Relaxed structures: I-42d CdSnAs2(110) on Pn-3m Cu2O(110)

1 cell of CdSnAs2(110) on 2 of Cu2O(110), with [1-1-1] along [1-11]; the film is strained by +0.0% and −2.0% in the plane and +0.6% along its normal. The learned potential PET-MAD placed the film on the substrate, for up to three pairs of terminations. DFT then relaxed up to 6 Å on each side of the interface, with the rest of the substrate held and the rest of the film rigid, and the same atoms of each slab alone.

The interface (22 As, 11 Cd, 64 Cu, 32 O and 11 Sn atoms), relaxed in r2SCAN+rVV10:
140
Lattice="4.2398 5.996 0 -4.2398 5.996 0 0 0 60.48" pbc="T T F"
Cu 1.817 3.002 7.14
Cu 1.818 8.998 7.14
O 0.049 3.002 7.793
O -1.995 6.001 7.822
O 2.245 6.001 7.822
O 0.049 8.998 7.793
Cu -0.877 1.411 7.951
Cu -0.875 4.595 7.955
Cu -0.877 7.407 7.951
Cu -0.875 10.591 7.955
Cu -3.097 6.001 9.269
Cu 1.143 6.001 9.269
Cu 0.923 2.997 9.456
Cu 0.923 8.993 9.456
Cu -1 1.518 10.812
O -2.087 3.004 10.836
Cu -0.996 4.486 10.807
O -4.189 6.001 10.769
O 0.05 6.001 10.769
Cu -1 7.514 10.812
O -2.087 9 10.836
Cu -0.996 10.482 10.807
Cu 1.06 2.998 12.291
Cu -3.18 5.996 12.291
Cu 1.06 5.996 12.291
Cu 1.06 8.994 12.291
Cu -1.06 1.499 13.79
O 0 2.998 13.79
Cu -1.06 4.497 13.79
Cu 3.18 4.497 13.79
O -2.12 5.996 13.79
O 2.12 5.996 13.79
Cu -1.06 7.495 13.79
O 0 8.994 13.79
Cu 1.06 2.998 15.289
Cu -3.18 5.996 15.289
Cu 1.06 5.996 15.289
Cu 1.06 8.994 15.289
O 0 0 16.788
Cu -1.06 1.499 16.788
O -2.12 2.998 16.788
O 2.12 2.998 16.788
Cu -1.06 4.497 16.788
Cu 3.18 4.497 16.788
O 0 5.996 16.788
Cu -1.06 7.495 16.788
Cu 1.06 2.998 18.287
Cu -3.18 5.996 18.287
Cu 1.06 5.996 18.287
Cu 1.06 8.994 18.287
Cu -1.06 1.499 19.786
O 0 2.998 19.786
Cu -1.06 4.497 19.786
Cu 3.18 4.497 19.786
O -2.12 5.996 19.786
O 2.12 5.996 19.786
Cu -1.06 7.495 19.786
O 0 8.994 19.786
Cu 1.06 2.998 21.285
Cu -3.18 5.996 21.285
Cu 1.06 5.996 21.285
Cu 1.06 8.994 21.285
O 0 0 22.784
Cu -1.06 1.499 22.784
O -2.12 2.998 22.784
O 2.12 2.998 22.784
Cu -1.06 4.497 22.784
Cu 3.18 4.497 22.784
O 0 5.996 22.784
Cu -1.06 7.495 22.784
Cu 1.06 2.998 24.283
Cu -3.18 5.996 24.283
Cu 1.06 5.996 24.283
Cu 1.06 8.994 24.283
O -2.039 6.002 25.719
Cu -1.02 7.52 25.737
Cu 3.168 7.477 25.749
O 0.021 2.966 25.793
Cu -1.018 4.479 25.791
Cu 3.152 4.493 25.761
O 2.085 5.983 25.786
O 0.016 9.025 25.785
Cu -3.255 5.926 27.084
Cu 0.903 6.089 27.205
Cu 1.127 8.986 27.25
Cu 0.796 2.955 27.466
O 3.952 5.794 28.369
Cu 2.991 7.379 28.491
Cu 2.762 4.356 28.612
O -0.229 6.186 28.643
Cu -1.196 4.586 28.718
O 2.114 8.967 28.784
Cu -1.498 7.527 28.854
O 1.601 2.957 29.105
Cu -3.372 5.655 29.916
Cu 1.204 6.103 29.935
Sn 0.673 8.861 30.721
Cd 0.749 3.591 31.203
As 2.936 5.296 31.232
As -1.706 4.778 31.258
As 0.695 2.036 33.362
Cd -1.427 6.411 33.369
As 0.617 8.048 33.367
Sn 2.734 6.588 33.478
Sn 0.741 3.506 35.537
As -1.406 4.99 35.591
As 2.846 5.032 35.562
Cd 0.701 9.46 35.56
As 0.728 2.04 37.71
Sn -1.411 6.498 37.733
Cd 2.846 6.491 37.714
As 0.704 8.005 37.749
Cd 0.727 3.493 39.916
As -1.414 5.008 39.883
As 2.848 5.038 39.92
Sn 0.711 9.496 39.898
As 0.704 2.009 42.104
Cd -1.393 6.491 42.069
Sn 2.829 6.498 42.088
As 0.728 8.036 42.065
As 2.825 5.008 44.238
Sn 0.711 3.5 44.253
As -1.391 5.038 44.275
Cd 0.727 9.489 44.271
As 0.728 2.04 46.42
Sn -1.411 6.498 46.443
Cd 2.846 6.491 46.425
As 0.704 8.005 46.459
Cd 0.726 3.536 48.575
As -1.426 5.044 48.638
As 2.859 5.062 48.624
Sn 0.705 9.494 48.599
As 0.71 7.995 50.733
As 0.797 2.026 50.762
Sn 2.88 6.544 50.809
Cd -1.374 6.384 50.968
Sn 0.642 3.947 52.493
Cd 0.822 9.929 52.473
As 2.818 5.24 53.078
As -1.338 5.206 53.369

The strained slab of I-42d CdSnAs2(110) alone (22 As, 11 Cd and 11 Sn atoms), relaxed in r2SCAN+rVV10:
44
Lattice="4.2398 5.996 0 -4.2398 5.996 0 0 0 35.84" pbc="T T F"
As -1.486 5.201 6.606
As 2.84 5.255 6.942
Cd 0.597 3.948 7.528
Sn 0.776 9.96 7.533
Cd -1.489 6.348 9.028
Sn 2.769 6.557 9.197
As 0.594 8.004 9.216
As 0.693 2.016 9.277
As 2.781 5.066 11.349
Sn 0.688 3.514 11.408
As -1.427 5.047 11.38
Cd 0.663 9.509 11.423
As 0.681 2.041 13.544
Cd 2.799 6.492 13.549
Sn -1.459 6.498 13.567
As 0.657 8.006 13.583
As -1.462 5.008 15.717
Sn 0.664 9.497 15.733
Cd 0.679 3.494 15.75
As 2.801 5.039 15.755
As 0.657 2.01 17.938
Cd -1.441 6.492 17.904
Sn 2.781 6.498 17.922
As 0.681 8.037 17.899
Sn 0.664 3.501 20.088
As -1.439 5.039 20.11
As 2.778 5.008 20.072
Cd 0.679 9.489 20.105
As 0.681 2.041 22.254
Sn -1.459 6.498 22.277
Cd 2.799 6.492 22.259
As 0.657 8.006 22.293
Cd 0.679 3.537 24.41
Sn 0.658 9.495 24.433
As -1.473 5.045 24.472
As 2.811 5.063 24.458
As 0.75 2.026 26.596
Sn 2.833 6.545 26.644
As 0.663 7.996 26.568
Cd -1.421 6.385 26.802
Sn 0.595 3.948 28.327
Cd 0.775 9.93 28.308
As 2.771 5.241 28.912
As -1.385 5.207 29.203
